Relaxed structures: I41/a SrMoO4(001) on Pca21 Bi2MoO6(100)

3 cells of SrMoO4(001) on 1 of Bi2MoO6(100), with [100] along [001]; the film is strained by +1.5% and +0.1% in the plane and −0.4% along its normal. The learned potential PET-MAD placed the film on the substrate, for up to three pairs of terminations. DFT then relaxed up to 6 Å on each side of the interface, with the rest of the substrate held and the rest of the film rigid, and the same atoms of each slab alone.

The interface (28 Bi, 35 Mo, 168 O and 21 Sr atoms), relaxed in r2SCAN+rVV10:
252
Lattice="5.4732 0 0 0 16.1837 0 0 0 53.76" pbc="T T F"
O 1.624 3.781 7.056
O 3.43 8.178 7.163
O 3.705 16.052 7.254
O 3.981 12.137 7.435
O 0.824 13.597 7.737
O 3.804 5.355 7.766
Bi 5.026 7.144 7.896
Bi 5.065 1.064 8.299
O 0.509 10.443 8.323
Mo 2.658 4.096 8.367
Mo 5.419 12.181 8.387
Bi 2.826 14.689 8.585
Bi 2.803 9.565 8.671
O 3.338 2.436 8.764
O 1.557 4.737 9.602
O 1.487 16.095 9.587
O 4.358 8.046 9.716
O 1.954 12.257 9.697
O 1.628 8.136 9.808
O 4.222 16.116 9.905
O 4.722 12.564 10.016
O 4.208 4.489 10.253
O 0.53 2.418 10.622
O 3.418 10.359 10.908
Bi 2.562 1.271 10.983
Bi 0.109 9.263 11.12
Mo 2.841 12.104 11.195
Mo 0.1 4.115 11.252
Bi 2.722 6.794 11.25
Bi 5.439 14.885 11.365
O 3.192 13.905 11.573
O 0.62 5.869 11.667
O 2.038 3.732 12.337
O 1.507 11.815 12.321
O 1.528 0.029 12.48
O 4.361 8.111 12.502
O 4.282 0.02 12.62
O 1.613 8.12 12.608
O 4.769 3.781 12.808
O 4.203 11.854 12.905
O 3.339 5.826 13.635
O 0.512 13.889 13.566
Bi 0.076 6.828 13.842
Bi 2.755 14.916 13.824
Mo 2.839 4.055 13.89
Bi 2.813 9.356 14.033
Mo 0.102 12.129 13.985
Bi 0.018 1.268 14.051
O 0.602 10.358 14.24
O 3.249 2.294 14.31
O 1.467 4.33 14.971
O 2.032 12.403 15.067
O 1.613 8.064 15.346
O 4.35 8.064 15.267
O 1.545 16.163 15.256
O 4.282 16.163 15.357
O 4.769 12.403 15.545
O 4.203 4.33 15.642
O 0.512 2.294 16.303
O 3.339 10.358 16.373
Bi 2.755 1.268 16.561
Bi 0.076 9.356 16.58
Mo 2.839 12.129 16.627
Mo 0.102 4.055 16.722
Bi 2.813 6.828 16.77
Bi 0.018 14.916 16.788
O 0.602 5.826 16.977
O 3.249 13.889 17.047
O 1.467 11.854 17.708
O 2.032 3.781 17.805
O 1.545 0.02 17.993
O 4.35 8.12 18.004
O 4.282 0.02 18.094
O 1.613 8.12 18.083
O 4.769 3.781 18.282
O 4.203 11.854 18.379
O 0.512 13.889 19.04
O 3.339 5.826 19.11
Bi 0.076 6.828 19.317
Bi 2.755 14.916 19.298
Mo 2.839 4.055 19.364
Bi 0.018 1.268 19.526
Bi 2.813 9.356 19.507
Mo 0.102 12.129 19.459
O 0.602 10.358 19.714
O 3.249 2.294 19.784
O 1.467 4.33 20.445
O 2.032 12.403 20.542
O 4.339 8.065 20.683
O 1.595 8.071 20.807
O 1.556 16.138 20.75
O 4.301 16.166 20.874
O 4.779 12.445 21.015
O 4.245 4.427 21.094
O 0.639 2.262 21.752
O 3.486 10.358 21.778
Bi 0.051 9.346 22.01
Bi 2.757 1.266 22.08
Mo 2.843 12.069 22.091
Mo 0.015 3.909 22.24
Bi 2.884 6.801 22.18
Bi 5.465 14.972 22.316
O 3.232 13.756 22.664
O 0.825 5.391 22.844
O 1.607 11.48 23.198
O 4.37 7.977 23.301
O 1.515 0.061 23.477
O 4.522 3.361 23.588
O 1.672 7.997 23.558
O 4.31 0.015 23.756
O 1.945 2.966 24.16
O 4.236 11.748 24.246
O 3.431 5.657 24.27
O 0.706 13.696 24.444
Bi 0.091 6.986 24.778
Bi 2.629 14.925 24.928
Bi 0.208 1.334 25.047
Bi 2.211 9.607 25.016
Mo 2.815 4.215 25.132
Mo 5.312 12.465 25.422
O 0.237 9.007 25.515
O 1.584 5.001 26.11
O 1.118 11.355 26.057
O 1.37 16.122 26.137
O 4.018 3.55 26.243
O 4.492 13.684 26.488
O 4.125 0.76 26.86
O 2.241 8.127 26.946
O 4.047 11.305 26.993
O 1.559 2.409 27.136
O 4.511 6.462 27.178
O 1.917 13.545 27.179
Mo 2.928 1.613 27.924
Sr 0.204 4.331 28.046
Sr 0.29 9.771 28.003
Mo 3.069 12.493 28.001
Mo 3.186 7.143 28.109
Sr 0.235 15.18 28.102
O 3.735 2.814 28.948
O 2.269 5.85 28.908
O 2.274 0.361 28.986
O 2.164 11.302 28.958
O 3.924 13.547 29.144
O 3.914 8.364 29.165
O 1 2.965 30.046
O 4.968 5.816 30.012
O 1.116 8.321 29.956
O 5.014 11.147 30.024
O 4.993 0.406 30.051
O 1.058 13.765 30.059
Mo 0.261 1.685 31.024
Sr 3.002 4.357 30.956
Mo 0.291 7.1 30.96
Sr 2.998 9.842 30.992
Mo 0.262 12.471 30.973
Sr 3.016 15.145 30.993
O 1.562 6.326 31.925
O 1.556 0.937 31.98
O 4.446 2.446 31.982
O 4.523 7.864 31.966
O 1.536 11.735 31.969
O 4.465 13.206 31.974
O 1.56 3.648 32.959
O 4.46 5.129 32.959
O 1.56 9.043 32.959
O 4.46 10.523 32.959
O 1.56 14.437 32.959
O 4.46 15.918 32.959
Sr 3.008 1.69 33.94
Mo 0.272 4.387 33.936
Sr 3.008 7.084 33.94
Mo 0.272 9.782 33.936
Sr 3.008 12.479 33.94
Mo 0.272 15.176 33.936
O 1.039 0.253 34.923
O 4.98 3.124 34.92
O 1.039 5.647 34.923
O 4.98 8.518 34.92
O 1.039 11.042 34.923
O 4.98 13.913 34.92
O 3.776 0.253 35.917
O 2.242 3.126 35.917
O 3.776 5.648 35.917
O 2.242 8.52 35.917
O 3.776 11.043 35.917
O 2.242 13.915 35.917
Sr 0.273 1.69 36.899
Mo 3.008 4.388 36.903
Sr 0.273 7.085 36.899
Mo 3.008 9.782 36.903
Sr 0.273 12.479 36.899
Mo 3.008 15.177 36.903
O 4.293 3.645 37.88
O 1.722 5.128 37.88
O 4.293 9.04 37.88
O 1.722 10.523 37.88
O 4.293 14.434 37.88
O 1.722 15.918 37.88
O 4.296 0.951 38.88
O 1.723 2.431 38.88
O 4.296 6.345 38.88
O 1.723 7.826 38.88
O 4.296 11.74 38.88
O 1.723 13.221 38.88
Mo 3.009 1.69 39.857
Sr 0.271 4.387 39.861
Mo 3.009 7.084 39.857
Sr 0.271 9.782 39.861
Mo 3.009 12.479 39.857
Sr 0.271 15.176 39.861
O 2.243 0.427 40.841
O 3.775 2.95 40.844
O 2.243 5.821 40.841
O 3.775 8.345 40.844
O 2.243 11.216 40.841
O 3.775 13.739 40.844
O 4.979 0.434 41.846
O 1.037 2.947 41.848
O 4.979 5.828 41.846
O 1.037 8.341 41.848
O 4.979 11.223 41.846
O 1.037 13.736 41.848
Mo 0.27 1.69 42.835
Sr 3.007 4.387 42.825
Mo 0.27 7.085 42.835
Sr 3.007 9.782 42.825
Mo 0.27 12.48 42.835
Sr 3.007 15.176 42.825
O 1.548 0.894 43.785
O 4.466 2.486 43.788
O 1.548 6.289 43.785
O 4.466 7.881 43.788
O 1.548 11.683 43.785
O 4.466 13.275 43.788
O 1.571 3.534 44.798
O 4.448 5.242 44.788
O 1.571 8.929 44.798
O 4.448 10.636 44.788
O 1.571 14.324 44.798
O 4.448 16.031 44.788
Sr 3.007 1.69 45.721
Mo 0.27 4.389 45.705
Sr 3.007 7.084 45.721
Mo 0.27 9.784 45.705
Sr 3.007 12.479 45.721
Mo 0.27 15.178 45.705
O 1.112 0.172 46.691
O 4.896 3.213 46.69
O 1.112 5.567 46.691
O 4.896 8.608 46.69
O 1.112 10.962 46.691
O 4.896 14.003 46.69

The strained slab of I41/a SrMoO4(001) alone (21 Mo, 84 O and 21 Sr atoms), relaxed in r2SCAN+rVV10:
126
Lattice="5.4732 0 0 0 16.1837 0 0 0 33.6" pbc="T T F"
O 4.182 0.856 7.016
O 1.828 2.522 7.016
O 4.184 6.253 7.016
O 1.83 7.919 7.016
O 4.183 11.646 7.016
O 1.829 13.312 7.016
Mo 3.006 1.69 8.009
Sr 0.27 4.388 7.98
Mo 3.007 7.085 8.008
Sr 0.27 9.782 7.98
Mo 3.006 12.479 8.009
Sr 0.27 15.177 7.98
O 2.145 0.401 8.927
O 3.868 2.98 8.925
O 2.146 5.795 8.925
O 3.869 8.375 8.926
O 2.145 11.19 8.927
O 3.868 13.769 8.925
O 4.946 0.42 9.912
O 1.067 2.96 9.913
O 4.947 5.815 9.912
O 1.068 8.354 9.913
O 4.946 11.21 9.912
O 1.067 13.749 9.913
Mo 0.271 1.689 10.873
Sr 3.007 4.387 10.883
Mo 0.271 7.084 10.874
Sr 3.007 9.781 10.884
Mo 0.271 12.479 10.874
Sr 3.007 15.176 10.883
O 1.532 0.933 11.861
O 4.482 2.445 11.861
O 1.532 6.328 11.861
O 4.482 7.839 11.862
O 1.532 11.722 11.862
O 4.482 13.234 11.862
O 1.558 3.645 12.865
O 4.457 5.126 12.865
O 1.558 9.04 12.865
O 4.457 10.521 12.865
O 1.558 14.435 12.865
O 4.457 15.915 12.865
Sr 3.006 1.687 13.845
Mo 0.27 4.384 13.842
Sr 3.006 7.082 13.845
Mo 0.27 9.779 13.842
Sr 3.006 12.476 13.845
Mo 0.27 15.174 13.842
O 1.037 0.25 14.829
O 4.978 3.121 14.826
O 1.037 5.645 14.829
O 4.978 8.516 14.826
O 1.037 11.039 14.829
O 4.978 13.911 14.826
O 3.774 0.251 15.822
O 2.24 3.123 15.823
O 3.774 5.645 15.822
O 2.24 8.518 15.823
O 3.774 11.04 15.822
O 2.24 13.912 15.823
Sr 0.271 1.688 16.805
Mo 3.006 4.385 16.808
Sr 0.271 7.082 16.805
Mo 3.006 9.78 16.808
Sr 0.271 12.477 16.805
Mo 3.006 15.174 16.808
O 4.292 3.643 17.786
O 1.72 5.126 17.786
O 4.292 9.037 17.786
O 1.72 10.52 17.786
O 4.292 14.432 17.786
O 1.72 15.915 17.786
O 4.295 0.948 18.786
O 1.721 2.429 18.785
O 4.295 6.343 18.786
O 1.721 7.823 18.785
O 4.295 11.737 18.786
O 1.721 13.218 18.785
Mo 3.007 1.687 19.763
Sr 0.269 4.384 19.766
Mo 3.007 7.082 19.763
Sr 0.269 9.779 19.766
Mo 3.007 12.476 19.763
Sr 0.269 15.174 19.766
O 2.241 0.424 20.747
O 3.773 2.947 20.75
O 2.241 5.819 20.747
O 3.773 8.342 20.75
O 2.241 11.213 20.747
O 3.773 13.737 20.75
O 4.977 0.431 21.752
O 1.035 2.944 21.753
O 4.977 5.826 21.752
O 1.035 8.339 21.753
O 4.977 11.22 21.752
O 1.035 13.733 21.753
Mo 0.268 1.688 22.74
Sr 3.005 4.385 22.73
Mo 0.268 7.082 22.74
Sr 3.005 9.779 22.73
Mo 0.268 12.477 22.74
Sr 3.005 15.174 22.73
O 1.546 0.891 23.691
O 4.464 2.484 23.693
O 1.546 6.286 23.691
O 4.464 7.878 23.693
O 1.546 11.681 23.691
O 4.464 13.273 23.693
O 1.569 3.532 24.703
O 4.446 5.239 24.694
O 1.569 8.927 24.703
O 4.446 10.634 24.694
O 1.569 14.321 24.703
O 4.446 16.028 24.694
Sr 3.005 1.687 25.627
Mo 0.268 4.386 25.61
Sr 3.005 7.082 25.627
Mo 0.268 9.781 25.61
Sr 3.005 12.476 25.627
Mo 0.268 15.175 25.61
O 1.111 0.17 26.596
O 4.894 3.211 26.596
O 1.111 5.564 26.596
O 4.894 8.605 26.596
O 1.111 10.959 26.596
O 4.894 14 26.596

The interface (28 Bi, 35 Mo, 168 O and 21 Sr atoms), relaxed in r2SCAN+rVV10:
252
Lattice="5.4732 0 0 0 16.1837 0 0 0 53.76" pbc="T T F"
O 1.388 3.936 7.14
O 3.586 8.004 7.221
O 0.902 16.088 7.253
O 3.848 11.896 7.603
O 0.733 13.334 7.557
O 3.807 5.182 7.834
Bi 5.079 6.893 8.048
Bi 2.241 14.816 8.12
Mo 2.512 4.048 8.419
Mo 5.298 12.094 8.507
Bi 0.128 1.257 8.711
Bi 2.868 9.384 8.715
O 0.443 10.417 8.683
O 2.944 2.339 8.757
O 1.526 4.748 9.74
O 4.346 7.994 9.801
O 1.915 12.646 9.758
O 1.549 16.076 9.822
O 1.623 8.059 9.92
O 4.31 16.15 9.877
O 4.697 12.695 10.083
O 4.221 4.329 10.297
O 0.606 2.365 10.799
O 3.387 10.49 10.794
Bi 2.805 1.182 11.138
Bi 0.122 9.237 11.178
Mo 2.813 12.214 11.207
Mo 0.114 4.093 11.335
Bi 2.712 6.739 11.377
Bi 5.445 14.879 11.407
O 3.238 13.934 11.749
O 0.562 5.871 11.753
O 1.498 11.825 12.325
O 2.051 3.772 12.414
O 1.563 0.031 12.577
O 4.346 8.113 12.579
O 4.282 0.02 12.699
O 1.613 8.12 12.688
O 4.769 3.781 12.887
O 4.203 11.854 12.984
O 0.512 13.889 13.645
O 3.339 5.826 13.715
Bi 0.076 6.828 13.922
Bi 2.755 14.916 13.903
Mo 2.839 4.055 13.97
Bi 0.018 1.268 14.131
Bi 2.813 9.356 14.112
Mo 0.102 12.129 14.065
O 0.602 10.358 14.319
O 3.249 2.294 14.389
O 1.467 4.33 15.05
O 2.032 12.403 15.147
O 4.35 8.064 15.346
O 1.545 16.163 15.335
O 1.613 8.064 15.425
O 4.282 16.163 15.436
O 4.769 12.403 15.624
O 4.203 4.33 15.721
O 0.512 2.294 16.382
O 3.339 10.358 16.452
Bi 2.755 1.268 16.64
Bi 0.076 9.356 16.659
Mo 2.839 12.129 16.707
Mo 0.102 4.055 16.802
Bi 2.813 6.828 16.849
Bi 0.018 14.916 16.868
O 0.602 5.826 17.056
O 3.249 13.889 17.126
O 1.467 11.854 17.787
O 2.032 3.781 17.884
O 1.545 0.02 18.072
O 4.35 8.12 18.083
O 4.282 0.02 18.173
O 1.613 8.12 18.162
O 4.769 3.781 18.361
O 4.203 11.854 18.458
O 0.512 13.889 19.119
O 3.339 5.826 19.189
Mo 2.839 4.055 19.444
Bi 0.076 6.828 19.396
Bi 2.755 14.916 19.378
Mo 0.102 12.129 19.539
Bi 0.018 1.268 19.605
Bi 2.813 9.356 19.587
O 0.602 10.358 19.794
O 3.249 2.294 19.863
O 1.467 4.33 20.524
O 2.032 12.403 20.621
O 1.524 0.013 20.813
O 1.631 8.077 20.837
O 4.345 0.021 20.889
O 4.285 8.089 20.86
O 4.802 12.378 21.106
O 4.184 4.282 21.209
O 3.287 14.185 22.124
Bi 2.728 1.248 22.227
O 0.542 6.026 22.207
Bi 2.768 6.834 22.177
Mo 2.852 12.406 22.2
Bi 0.017 14.898 22.209
O 0.606 2.488 22.275
Mo 0.065 4.25 22.335
Bi 5.455 9.392 22.252
O 3.372 10.628 22.434
O 1.548 12.545 23.348
O 1.581 8.049 23.524
O 4.351 16.079 23.626
O 1.545 0.021 23.66
O 1.899 4.485 23.739
O 4.267 8.12 23.719
O 4.71 4.379 23.887
O 4.395 12.882 23.989
O 3.431 2.3 24.407
O 0.53 10.404 24.412
Bi 0.196 6.809 24.84
Bi 5.318 1.33 24.964
Bi 2.626 9.357 25.046
Bi 2.855 15 24.997
Mo 2.853 3.936 25.135
Mo 5.422 11.956 25.124
O 3.377 5.497 25.855
O 1.106 12.976 25.985
O 1.42 7.988 26.131
O 3.981 0.235 26.208
O 1.663 3.208 26.216
O 4.212 11.34 26.243
O 1.146 15.797 26.688
O 4.312 3.189 26.806
O 4.222 8.571 26.773
O 4.068 13.998 27.001
O 0.73 5.457 27.09
O 1.272 10.399 27.055
Mo 5.341 14.993 27.744
Mo 5.435 9.455 27.816
Sr 2.659 1.455 27.918
Mo 5.345 4.17 27.92
Sr 2.641 6.816 27.935
Sr 2.632 12.231 27.982
O 4.677 0.019 28.845
O 0.701 13.813 28.765
O 0.765 2.967 28.876
O 0.651 8.233 28.883
O 4.603 10.612 28.861
O 4.339 5.152 29
O 1.929 0.027 29.881
O 3.389 2.773 29.921
O 1.789 5.385 29.894
O 3.37 8.217 29.916
O 1.887 10.8 29.937
O 3.41 13.643 29.925
Mo 2.632 4.114 30.822
Sr 5.377 12.216 30.837
Sr 5.395 1.441 30.857
Sr 5.354 6.801 30.868
Mo 2.644 9.509 30.89
Mo 2.641 14.929 30.875
O 1.373 3.376 31.831
O 3.884 4.869 31.828
O 3.938 10.266 31.844
O 1.333 14.176 31.815
O 1.359 8.762 31.86
O 3.918 15.677 31.853
O 1.352 0.688 32.834
O 3.926 2.168 32.834
O 1.352 6.082 32.834
O 3.926 7.563 32.834
O 1.352 11.477 32.834
O 3.926 12.957 32.834
Mo 2.638 1.429 33.811
Sr 5.374 4.127 33.815
Mo 2.638 6.824 33.811
Sr 5.374 9.521 33.815
Mo 2.638 12.218 33.811
Sr 5.374 14.916 33.815
O 3.404 0.169 34.798
O 1.872 2.692 34.795
O 3.404 5.564 34.798
O 1.872 8.087 34.795
O 3.404 10.958 34.798
O 1.872 13.482 34.795
O 0.668 0.168 35.792
O 4.608 2.691 35.792
O 0.668 5.563 35.792
O 4.608 8.085 35.792
O 0.668 10.957 35.792
O 4.608 13.48 35.792
Mo 5.374 1.429 36.777
Sr 2.638 4.126 36.774
Mo 5.374 6.823 36.777
Sr 2.638 9.521 36.774
Mo 5.374 12.218 36.777
Sr 2.638 14.915 36.774
O 4.087 0.688 37.755
O 1.186 2.171 37.755
O 4.087 6.083 37.755
O 1.186 7.566 37.755
O 4.087 11.477 37.755
O 1.186 12.96 37.755
O 4.089 3.385 38.755
O 1.189 4.866 38.755
O 4.089 8.78 38.755
O 1.189 10.26 38.755
O 4.089 14.174 38.755
O 1.189 15.655 38.755
Sr 2.637 1.429 39.735
Mo 5.375 4.127 39.732
Sr 2.637 6.824 39.735
Mo 5.375 9.521 39.732
Sr 2.637 12.218 39.735
Mo 5.375 14.916 39.732
O 0.668 2.866 40.719
O 4.609 5.39 40.716
O 0.668 8.261 40.719
O 4.609 10.784 40.716
O 0.668 13.655 40.719
O 4.609 16.179 40.716
O 3.403 2.87 41.722
O 1.871 5.383 41.721
O 3.403 8.264 41.722
O 1.871 10.777 41.721
O 3.403 13.659 41.722
O 1.871 16.172 41.721
Sr 5.372 1.429 42.699
Mo 2.636 4.126 42.709
Sr 5.372 6.824 42.699
Mo 2.636 9.52 42.709
Sr 5.372 12.218 42.699
Mo 2.636 14.915 42.709
O 1.359 3.33 43.663
O 3.914 4.922 43.66
O 1.359 8.725 43.663
O 3.914 10.317 43.66
O 1.359 14.119 43.663
O 3.914 15.711 43.66
O 1.34 0.574 44.663
O 3.937 2.282 44.672
O 1.34 5.969 44.663
O 3.937 7.676 44.672
O 1.34 11.364 44.663
O 3.937 13.071 44.672
Mo 2.636 1.427 45.58
Sr 5.373 4.127 45.596
Mo 2.636 6.822 45.58
Sr 5.373 9.521 45.596
Mo 2.636 12.217 45.58
Sr 5.373 14.916 45.596
O 3.478 0.249 46.566
O 1.789 2.603 46.565
O 3.478 5.644 46.566
O 1.789 7.997 46.565
O 3.478 11.038 46.566
O 1.789 13.392 46.565

The interface (28 Bi, 35 Mo, 168 O and 21 Sr atoms), relaxed in r2SCAN+rVV10:
252
Lattice="5.4732 0 0 0 16.1837 0 0 0 56" pbc="T T F"
O 0.641 2.631 7.09
O 3.973 4.407 7.136
Bi 2.608 1.427 8.026
Mo 5.419 3.985 7.989
O 0.845 5.534 8.182
Bi 2.945 6.802 8.22
O 1.353 0.148 9.095
O 2.049 3.17 9.235
O 4.317 8.051 9.297
O 3.936 0.397 9.362
O 1.659 8 9.373
O 4.774 3.413 9.579
O 4.006 11.87 9.744
O 0.697 13.583 9.887
O 3.322 5.587 9.954
Bi 2.605 14.966 10.358
Bi 0.158 6.933 10.574
Bi 5.423 1.206 10.712
Mo 2.899 3.902 10.694
Bi 2.876 9.364 10.696
Mo 5.433 12.153 10.68
O 0.657 10.473 10.838
O 3.328 2.275 11.326
O 1.552 4.372 11.701
O 2 12.529 11.851
O 1.579 16.036 11.922
O 4.366 8.083 12.006
O 1.621 8.087 12.065
O 4.278 16.048 12.067
O 4.264 4.445 12.304
O 4.766 12.605 12.281
O 0.501 2.339 13.019
O 3.389 10.415 13.002
Bi 2.804 1.132 13.311
Bi 0.058 9.381 13.324
Mo 2.824 12.169 13.342
Mo 0.102 4.055 13.47
Bi 2.813 6.828 13.518
Bi 0.018 14.916 13.536
O 0.602 5.826 13.725
O 3.249 13.889 13.794
O 1.467 11.854 14.456
O 2.032 3.781 14.552
O 1.545 0.02 14.74
O 4.282 0.02 14.842
O 1.613 8.12 14.83
O 4.35 8.12 14.752
O 4.769 3.781 15.03
O 4.203 11.854 15.127
O 0.512 13.889 15.788
O 3.339 5.826 15.857
Bi 2.755 14.916 16.046
Mo 2.839 4.055 16.112
Bi 0.076 6.828 16.064
Mo 0.102 12.129 16.207
Bi 0.018 1.268 16.273
Bi 2.813 9.356 16.255
O 3.249 2.294 16.532
O 0.602 10.358 16.462
O 1.467 4.33 17.193
O 2.032 12.403 17.29
O 4.35 8.064 17.489
O 1.545 16.163 17.478
O 1.613 8.064 17.568
O 4.282 16.163 17.579
O 4.769 12.403 17.767
O 4.203 4.33 17.864
O 0.512 2.294 18.525
O 3.339 10.358 18.595
Bi 2.755 1.268 18.783
Bi 0.076 9.356 18.802
Mo 2.839 12.129 18.849
Mo 0.102 4.055 18.944
Bi 2.813 6.828 18.992
Bi 0.018 14.916 19.01
O 0.602 5.826 19.199
O 3.249 13.889 19.269
O 1.467 11.854 19.93
O 2.032 3.781 20.027
O 1.545 0.02 20.215
O 4.35 8.12 20.226
O 4.282 0.02 20.316
O 1.613 8.12 20.305
O 4.769 3.781 20.504
O 4.203 11.854 20.601
O 3.339 5.826 21.332
O 0.512 13.889 21.262
Bi 0.04 6.834 21.514
Bi 2.698 14.777 21.522
Mo 2.808 4.055 21.601
Bi 0.049 1.082 21.742
Bi 2.777 9.372 21.73
Mo 0.079 12.152 21.721
O 0.642 10.417 22.047
O 3.255 2.356 22.067
O 1.479 4.423 22.724
O 1.994 12.61 22.836
O 4.337 8.096 22.974
O 1.528 15.957 23.029
O 1.596 8.11 23.056
O 4.3 15.973 23.113
O 4.692 12.502 23.189
O 4.239 4.437 23.425
O 0.656 2.284 23.857
O 3.364 10.427 24.263
Bi 2.755 1.056 24.403
Bi 2.875 6.886 24.441
Bi 0.113 9.315 24.367
Mo 2.665 12.096 24.439
Mo 0.026 3.823 24.458
Bi 5.411 14.843 24.616
O 0.809 5.278 25.257
O 3.466 13.452 25.26
O 1.227 11.816 25.359
O 4.388 7.912 25.651
O 4.204 0.034 25.839
O 1.326 0.1 25.753
O 4.583 3.05 25.814
O 1.549 7.931 25.771
O 1.909 2.83 26.285
O 3.511 5.396 26.46
Bi 0.196 6.726 26.864
Bi 0.046 1.281 26.979
Mo 2.806 4.003 27.314
O 1.52 4.712 28.298
O 3.952 3.207 28.406
O 4.129 0.343 29.215
O 1.574 1.826 29.207
O 4.025 6.092 29.235
O 1.515 7.611 29.221
O 3.978 11.225 29.31
O 1.627 12.888 29.317
Mo 2.887 1.175 30.184
Sr 0.054 3.984 30.189
Mo 2.734 6.771 30.21
Sr 0.036 9.428 30.279
Mo 2.806 12.058 30.306
Sr 0.106 14.688 30.277
O 2.086 16.076 31.131
O 3.597 2.468 31.185
O 1.996 5.461 31.174
O 3.55 8.044 31.163
O 1.935 10.783 31.233
O 3.679 13.336 31.229
O 0.836 2.542 32.171
O 4.761 5.4 32.181
O 0.809 7.952 32.178
O 4.731 10.802 32.221
O 0.883 13.323 32.223
O 4.815 16.164 32.179
Sr 2.8 3.969 33.127
Mo 0.073 1.278 33.152
Mo 0.062 6.665 33.154
Sr 2.785 9.364 33.175
Mo 0.069 12.063 33.179
Sr 2.828 14.764 33.169
O 1.356 0.534 34.127
O 4.262 2.02 34.126
O 1.345 5.918 34.126
O 4.263 7.415 34.135
O 1.323 11.296 34.166
O 4.284 12.829 34.163
O 1.355 3.231 35.139
O 4.255 4.711 35.139
O 1.355 8.625 35.139
O 4.255 10.106 35.139
O 1.355 14.02 35.139
O 4.255 15.5 35.139
Sr 2.803 1.272 36.119
Mo 0.068 3.97 36.116
Sr 2.803 6.667 36.119
Mo 0.068 9.364 36.116
Sr 2.803 12.061 36.119
Mo 0.068 14.759 36.116
O 4.775 2.706 37.1
O 0.834 5.23 37.103
O 4.775 8.101 37.1
O 0.834 10.624 37.103
O 4.775 13.496 37.1
O 0.834 16.019 37.103
O 2.037 2.708 38.097
O 3.571 5.231 38.096
O 2.037 8.103 38.097
O 3.571 10.625 38.096
O 2.037 13.497 38.097
O 3.571 16.02 38.096
Sr 0.068 1.273 39.079
Mo 2.803 3.97 39.082
Sr 0.068 6.668 39.079
Mo 2.803 9.365 39.082
Sr 0.068 12.062 39.079
Mo 2.803 14.759 39.082
O 4.089 3.228 40.06
O 1.517 4.711 40.06
O 4.089 8.622 40.06
O 1.517 10.105 40.06
O 4.089 14.017 40.06
O 1.517 15.5 40.06
O 4.092 0.533 41.06
O 1.518 2.014 41.059
O 4.092 5.928 41.06
O 1.518 7.408 41.059
O 4.092 11.322 41.06
O 1.518 12.803 41.059
Mo 2.804 1.272 42.037
Sr 0.067 3.97 42.04
Mo 2.804 6.667 42.037
Sr 0.067 9.364 42.04
Mo 2.804 12.061 42.037
Sr 0.067 14.759 42.04
O 2.039 0.009 43.021
O 3.571 2.533 43.024
O 2.039 5.404 43.021
O 3.571 7.927 43.024
O 2.039 10.798 43.021
O 3.571 13.322 43.024
O 4.774 0.016 44.026
O 0.833 2.529 44.027
O 4.774 5.411 44.026
O 0.833 7.924 44.027
O 4.774 10.806 44.026
O 0.833 13.318 44.027
Mo 0.066 1.273 45.014
Sr 2.802 3.97 45.004
Mo 0.066 6.668 45.014
Sr 2.802 9.364 45.004
Mo 0.066 12.062 45.014
Sr 2.802 14.759 45.004
O 1.343 0.476 45.965
O 4.262 2.069 45.967
O 1.343 5.871 45.965
O 4.262 7.463 45.967
O 1.343 11.266 45.965
O 4.262 12.858 45.967
O 1.367 3.117 46.977
O 4.243 4.824 46.968
O 1.367 8.512 46.977
O 4.243 10.219 46.968
O 1.367 13.906 46.977
O 4.243 15.614 46.968
Sr 2.802 1.272 47.901
Mo 0.066 3.971 47.884
Sr 2.802 6.667 47.901
Mo 0.066 9.366 47.884
Sr 2.802 12.061 47.901
Mo 0.066 14.761 47.884
O 4.692 2.796 48.87
O 0.908 5.149 48.87
O 4.692 8.191 48.87
O 0.908 10.544 48.87
O 4.692 13.585 48.87
O 0.908 15.939 48.87
